Relaxed point defects in HfTi5C4 (C2/m)

Each is one defect in a periodic cell, named by the atoms that it adds and removes. Nearby atoms may have rearranged, and its site needn't be the most stable one. Unless it was free, the lattice is the bulk crystal's, which may come from another functional.

One interstitial N atom (C32Hf8NTi40), relaxed in r2SCAN with the lattice free:
81
Lattice="-13.4613 0 -0.0317 15.0336 -6.2531 -5.983 -30.0673 0 11.966" pbc="T T T"
C 1.167 -4.694 -4.459
Ti 3.255 -4.77 -4.058
Ti 7.496 -4.702 -3.005
Ti -1.721 -4.7 -1.954
Ti -8.451 -3.122 -1.964
C 0.363 -4.693 -1.621
C -6.361 -3.132 -1.622
Ti -10.982 -4.766 -0.981
Ti -4.27 -3.132 -0.899
Ti -11.004 -1.574 -0.911
C -8.909 -4.682 -0.594
C -2.182 -3.132 -0.612
C -8.921 -1.568 -0.62
Hf -6.732 -4.696 -0.032
Hf 0.011 -3.13 -0.024
Hf -6.736 -1.567 -0.028
C -11.277 -3.118 0.543
C -11.293 -0.002 0.508
C -4.552 -4.693 0.554
C -4.555 -1.567 0.559
Ti -2.467 -4.691 0.848
Ti -9.211 -3.139 0.827
Ti -2.468 -1.565 0.841
Ti -9.196 -0.002 0.825
C -13.83 -4.69 1.538
C -13.866 -1.563 1.524
C -7.117 -3.13 1.567
C -7.121 -0.002 1.558
Ti -11.73 -4.677 1.869
Ti -5.015 -3.13 1.904
Ti -11.779 -1.488 1.925
Ti -5.019 -0.002 1.903
Ti -14.251 -3.136 2.948
Ti -7.52 -4.686 2.98
Ti -7.538 -1.556 2.978
Ti -14.133 -0.002 2.973
N -12.132 -0.002 3.462
Ti -16.763 -4.682 4.016
Ti -23.485 -3.136 4.019
Ti -16.755 -1.558 4.029
Ti -23.588 -0.002 4.041
C -21.392 -0.002 4.348
C -14.653 -4.689 4.362
C -21.395 -3.126 4.361
C -14.671 -1.565 4.362
Ti -26.016 -1.491 5.002
Ti -26.037 -4.683 5.072
Ti -19.304 -3.126 5.084
Ti -19.301 -0.002 5.081
C -23.955 -4.69 5.363
C -17.216 -3.125 5.371
C -23.942 -1.575 5.389
C -17.219 -0.002 5.381
Hf -21.77 -4.691 5.955
Hf -15.023 -3.128 5.959
Hf -21.765 -1.562 5.951
Hf -15.039 -0.002 5.965
C -19.588 -4.69 6.542
C -26.311 -3.14 6.526
C -19.586 -1.564 6.537
C -26.311 -0.002 6.514
Ti -17.501 -4.693 6.824
Ti -24.245 -3.118 6.81
Ti -17.501 -1.567 6.831
Ti -24.219 -0.002 6.844
C -28.863 -1.567 7.521
C -22.149 -0.002 7.547
C -22.151 -3.127 7.55
Ti -20.048 -3.127 7.887
Ti -26.763 -1.581 7.852
Ti -20.041 -0.002 7.889
Ti -29.285 -3.122 8.931
Ti -29.283 -0.002 8.928
Ti -22.554 -1.571 8.963
Ti -31.797 -1.575 9.999
Ti -38.52 -0.002 9.992
C -29.687 -1.568 10.345
C -36.423 -0.002 10.344
Ti -34.345 -0.002 11.068
C -32.26 -0.002 11.338
Hf -30.085 -0.002 11.921
